Relaxed surfaces of AlIn3O6 (Ia-3)

Miller indices refer to the conventional cell with roughly a = 9.8 Å. A slab's termination, or an adsorbate's site, needn't be the most stable one. Unless it was free, the lattice is the bulk crystal's, which may come from another functional.

A (332) slab (20 Al, 60 In and 120 O atoms), relaxed in r2SCAN with the first 81 atoms held:
200
Lattice="13.9216 0 0 0 16.3246 0 0 0 25.8907" pbc="T T F"
In 7.217 0.851 10.92
In 1.996 3.601 10.858
O 0.313 4.897 10.882
O 5.481 7.676 10.935
O 8.426 7.701 10.93
O 13.907 12.632 10.926
O 10.754 13.146 10.923
O 8.961 15.789 10.912
O 11.906 15.777 10.889
O 3.495 12.587 11.022
Al 3.48 0.742 11.151
Al 10.441 0.742 11.151
O 3.465 5.222 11.281
In 13.666 0.633 11.382
O 8.976 2.032 11.413
O 11.921 2.019 11.39
O 10.128 4.662 11.38
O 6.976 5.177 11.376
O 1.48 10.133 11.368
O 12.457 10.107 11.372
O 6.648 12.912 11.421
In 4.965 14.208 11.445
O 1.687 1.485 11.485
In 1.74 13.771 11.522
In 8.701 13.771 11.522
O 5.168 10.4 11.84
In 12.437 13.989 11.907
O 13.593 7.184 11.977
In 10.697 11.239 11.969
O 3.152 15.298 11.954
Al 0 11.13 12.201
Al 6.961 11.13 12.201
O 10.769 6.963 12.447
In 3.225 11.021 12.432
O 0.328 15.076 12.424
In 1.484 8.271 12.494
O 8.754 11.861 12.561
O 12.234 4.451 12.916
In 5.221 8.489 12.879
In 12.181 8.489 12.879
O 6.946 0.759 13.025
O 3.794 1.274 13.021
O 2 3.917 13.011
O 4.945 3.904 12.988
In 0.256 5.303 13.019
In 8.957 8.053 12.957
O 7.274 9.349 12.98
O 12.442 12.128 13.033
O 1.465 12.153 13.029
O 10.456 0.714 13.12
Al 3.48 5.194 13.25
Al 10.441 5.194 13.25
O 10.426 9.674 13.379
O 13.608 1.039 13.519
In 11.926 2.335 13.543
In 6.705 5.085 13.481
O 2.015 6.484 13.512
O 4.96 6.471 13.489
O 3.167 9.115 13.478
O 0.015 9.629 13.475
O 5.496 14.56 13.471
O 8.441 14.585 13.466
In 1.74 1.899 13.62
In 8.701 1.899 13.62
O 8.648 5.937 13.584
O 12.128 14.852 13.938
In 5.476 2.117 14.006
O 10.113 3.426 14.052
O 6.633 11.637 14.075
In 3.736 15.692 14.068
Al 0 15.583 14.299
Al 6.961 15.583 14.299
O 7.289 3.204 14.523
O 3.809 11.415 14.546
In 10.186 15.474 14.531
In 8.445 12.723 14.593
O 1.793 16.313 14.66
O 5.274 8.903 15.015
In 5.221 12.942 14.978
In 12.181 12.942 14.978
In 1.996 12.505 15.055
O 1.499 1.099 7.201
O 12.435 1.116 7.233
O 5.285 1.578 7.719
O 8.693 2.545 7.791
In 10.773 2.251 7.908
O 13.716 14.426 7.969
Al 7.075 1.948 8.194
Al 13.894 1.996 8.19
In 3.116 2.05 8.258
O 10.746 14.169 8.317
In 1.466 15.64 8.305
O 7.309 0.173 8.633
O 12.265 11.707 8.62
In 12.191 15.751 8.584
O 1.945 11.307 8.692
In 5.166 15.998 8.704
O 1.389 3.099 8.826
O 12.467 3.159 8.753
O 6.956 8.251 8.799
O 4.834 11.411 8.818
In 0.25 12.577 8.796
In 9.072 15.341 8.823
O 10.459 8.354 9.041
O 3.626 8.683 9.001
O 5.045 13.995 9.149
O 10.413 0.654 9.201
O 5.45 5.668 9.24
O 8.459 5.697 9.248
O 13.685 8.43 9.19
Al 3.366 12.402 9.206
Al 10.727 12.567 9.186
O 2.153 13.815 9.19
O 3.167 0.169 9.32
O 0.019 0.551 9.333
In 12.003 9.68 9.315
In 6.571 12.444 9.335
O 8.408 13.385 9.266
In 1.681 9.299 9.38
In 8.65 9.278 9.497
In 5.449 9.487 9.68
O 10.073 10.952 9.745
O 6.772 2.683 9.819
O 12.202 6.071 9.81
Al 6.971 6.69 9.924
In 3.795 6.802 9.923
In 10.201 6.584 10.208
Al 13.814 6.766 10.234
O 3.851 2.505 10.319
O 7.253 10.647 10.33
In 8.46 3.946 10.373
O 1.723 7.308 10.386
In 5.231 4.111 10.688
In 12.202 4.099 10.672
O 5.298 0.01 10.818
O 5.49 0.26 15.145
O 8.419 0.27 15.138
O 0.019 5.181 15.101
O 10.716 5.714 15.136
In 7.211 9.752 15.146
O 0.314 13.759 15.056
O 3.497 5.159 15.19
O 11.832 8.38 15.186
Al 3.425 9.485 15.198
O 8.899 8.307 15.256
O 3.44 14.108 15.388
O 1.48 2.67 15.544
O 12.433 2.701 15.539
Al 10.435 9.622 15.456
O 8.993 10.937 15.536
O 10.148 13.552 15.53
In 4.86 6.793 15.601
O 11.942 10.953 15.596
O 6.98 14.083 15.59
O 6.604 5.707 15.71
In 8.705 6.245 15.706
In 13.676 9.556 15.679
In 1.725 6.337 15.842
O 1.869 10.331 15.797
In 12.483 6.47 16.05
O 5.268 3.095 16.135
O 3.199 7.916 16.126
O 13.608 16.062 16.14
Al 7.08 3.493 16.316
In 10.695 3.822 16.293
O 0.238 7.686 16.409
Al 13.92 3.732 16.527
In 3.15 3.581 16.555
O 8.617 4.384 16.713
O 10.806 15.793 16.708
In 1.5 0.9 16.809
In 12.229 1.132 16.968
In 5.254 1.03 17.133
In 0.349 14.271 17.148
In 8.904 0.646 17.193
O 1.52 4.703 17.227
O 12.419 4.731 17.217
O 6.902 9.955 17.235
O 4.821 12.856 17.156
O 12.349 13.446 17.248
Al 3.498 14.227 17.235
O 7.205 1.901 17.318
O 2.028 12.839 17.284
Al 10.293 14.119 17.292
O 10.392 2.054 17.423
O 10.382 9.786 17.408
O 3.343 1.71 17.483
O 2.091 15.336 17.646
O 13.911 2.156 17.667
O 13.763 10.549 17.743
In 8.686 11.04 17.729
In 11.829 11.339 17.717
In 6.724 14.11 17.716
O 4.977 15.326 17.785
In 1.879 10.813 17.886
O 8.666 14.957 17.862
In 5.422 11.098 18.15
O 10.123 12.546 18.17
O 7.124 12.261 18.632
O 3.644 10.347 18.706

A (210) slab (20 Al, 60 In and 120 O atoms), relaxed in r2SCAN:
200
Lattice="9.8441 0 0 0 22.012 0 0 0 26.4416" pbc="T T F"
O 8.632 1.276 7.204
O 6.134 12.282 7.204
O 3.31 7.074 7.716
O 1.612 18.08 7.716
In 4.49 5.455 7.937
In 0.432 16.461 7.937
In 7.231 10.815 8.082
In 7.536 21.821 8.082
O 6.01 9.049 8.167
O 8.756 20.055 8.167
O 5.937 3.881 8.267
O 8.83 14.887 8.267
O 3.265 3.826 8.397
O 1.658 14.832 8.397
O 8.493 9.272 8.656
O 6.273 20.278 8.656
In 9.51 2.004 8.837
In 5.257 13.01 8.837
In 4.612 2.321 8.978
In 0.31 13.327 8.978
O 5.936 6.48 9.097
Al 7.224 7.952 9.099
O 8.831 17.486 9.097
Al 7.542 18.958 9.099
Al 2.423 7.372 9.165
Al 2.499 18.378 9.165
O 3.359 0.597 9.264
O 1.563 11.603 9.264
O 6.185 1.027 9.533
In 7.316 4.848 9.526
O 1.565 5.887 9.512
O 8.44 6.642 9.492
O 8.581 12.033 9.533
In 7.45 15.854 9.526
O 3.357 16.893 9.512
O 6.326 17.648 9.492
In 4.898 9.61 9.789
In 0.024 20.616 9.789
O 8.605 0.363 9.945
In 0.072 10.231 9.861
O 6.161 11.369 9.945
In 4.85 21.237 9.861
O 1.191 8.44 9.992
O 3.731 19.446 9.992
O 1.252 2.247 10.133
O 8.687 3.429 10.089
O 3.67 13.253 10.133
O 6.079 14.435 10.089
In 2.387 4.164 10.275
In 2.535 15.17 10.275
O 3.681 7.921 10.396
O 1.241 18.927 10.396
O 6.438 8.422 10.738
O 8.328 19.428 10.738
Al 2.513 1.042 10.915
In 0.187 6.531 10.899
Al 2.409 12.048 10.915
In 4.735 17.537 10.899
O 3.696 2.581 10.976
O 1.226 13.588 10.976
Al 7.244 0.85 11.093
O 3.69 10.6 11.133
Al 7.522 11.856 11.093
O 1.232 21.606 11.133
In 5.243 6.657 11.182
In 9.523 17.663 11.182
O 6.544 4.942 11.538
O 8.222 15.948 11.538
O 8.334 10.302 11.599
O 6.432 21.308 11.599
O 3.696 5.364 11.735
O 1.226 16.371 11.735
In 2.398 8.961 11.849
O 1.214 10.763 11.753
In 2.524 19.967 11.849
O 3.708 21.769 11.753
In 9.837 2.974 11.866
In 4.929 13.98 11.866
O 1.202 4.676 11.999
O 3.72 15.682 11.999
O 6.079 1.845 12.247
O 8.687 12.851 12.247
In 4.905 3.661 12.315
In 0.017 14.667 12.315
O 8.59 1.257 12.433
O 8.612 6.792 12.424
O 6.176 12.263 12.433
O 6.154 17.798 12.424
O 1.556 7.194 12.581
In 7.415 8.641 12.554
O 3.366 18.2 12.581
In 7.351 19.647 12.554
O 1.585 1.664 12.712
O 3.337 12.671 12.712
In 0.346 0 13.221
In 5.177 0 13.221
Al 2.461 5.503 13.221
Al 7.383 5.503 13.221
O 6.134 6.996 13.154
In 4.576 11.006 13.221
In 9.59 11.006 13.221
Al 2.461 16.509 13.221
Al 7.383 16.509 13.221
O 8.632 18.002 13.154
O 8.632 4.01 13.287
O 6.134 15.016 13.287
O 3.337 9.342 13.73
O 1.585 20.348 13.73
In 7.351 2.365 13.888
O 3.366 3.812 13.86
In 7.415 13.371 13.888
O 1.556 14.818 13.86
O 6.154 4.214 14.018
O 6.176 9.749 14.008
O 8.612 15.22 14.018
O 8.59 20.755 14.008
In 0.017 7.345 14.126
In 4.905 18.351 14.126
O 8.687 9.161 14.194
O 6.079 20.167 14.194
O 3.72 6.33 14.442
O 1.202 17.336 14.442
In 2.524 2.045 14.593
In 4.929 8.032 14.576
In 2.398 13.051 14.593
In 9.837 19.038 14.576
O 3.708 0.243 14.688
O 1.226 5.642 14.706
O 1.214 11.249 14.688
O 3.696 16.648 14.706
O 6.432 0.704 14.842
O 8.334 11.71 14.842
O 8.222 6.064 14.904
O 6.544 17.07 14.904
O 1.232 0.406 15.309
In 9.523 4.349 15.259
Al 7.522 10.156 15.349
O 3.69 11.412 15.309
In 5.243 15.355 15.259
Al 7.244 21.162 15.349
In 4.735 4.475 15.543
O 1.226 8.425 15.466
Al 2.409 9.964 15.527
In 0.187 15.481 15.543
O 3.696 19.431 15.466
Al 2.513 20.97 15.527
O 8.328 2.584 15.704
O 6.438 13.59 15.704
O 1.241 3.085 16.045
O 3.681 14.091 16.045
In 2.535 6.842 16.166
In 2.387 17.848 16.166
O 3.67 8.759 16.308
O 1.252 19.765 16.308
O 3.731 2.566 16.449
O 6.079 7.577 16.352
O 1.191 13.572 16.449
O 8.687 18.583 16.352
O 6.161 10.643 16.497
O 8.605 21.649 16.497
In 4.85 0.775 16.58
In 0.072 11.781 16.58
In 0.024 1.396 16.652
In 4.898 12.402 16.652
O 6.326 4.364 16.95
O 3.357 5.119 16.929
In 7.45 6.158 16.916
O 8.581 9.979 16.909
O 8.44 15.37 16.95
O 1.565 16.125 16.929
In 7.316 17.164 16.916
O 6.185 20.985 16.909
O 1.563 10.409 17.177
O 3.359 21.415 17.177
Al 7.542 3.054 17.342
Al 2.499 3.635 17.277
O 8.831 4.526 17.345
Al 7.224 14.06 17.342
Al 2.423 14.641 17.277
O 5.936 15.532 17.345
In 0.31 8.685 17.463
In 4.612 19.691 17.463
In 5.257 9.002 17.604
In 9.51 20.008 17.604
O 6.273 1.734 17.785
O 8.493 12.74 17.785
O 1.658 7.18 18.045
O 3.265 18.186 18.045
O 8.83 7.125 18.174
O 5.937 18.131 18.174
O 8.756 1.957 18.274
O 6.01 12.963 18.274
In 7.536 0.191 18.359
In 7.231 11.197 18.359
In 0.432 5.551 18.505
In 4.49 16.557 18.505
O 1.612 3.932 18.726
O 3.31 14.938 18.726
O 6.134 9.73 19.237
O 8.632 20.736 19.237
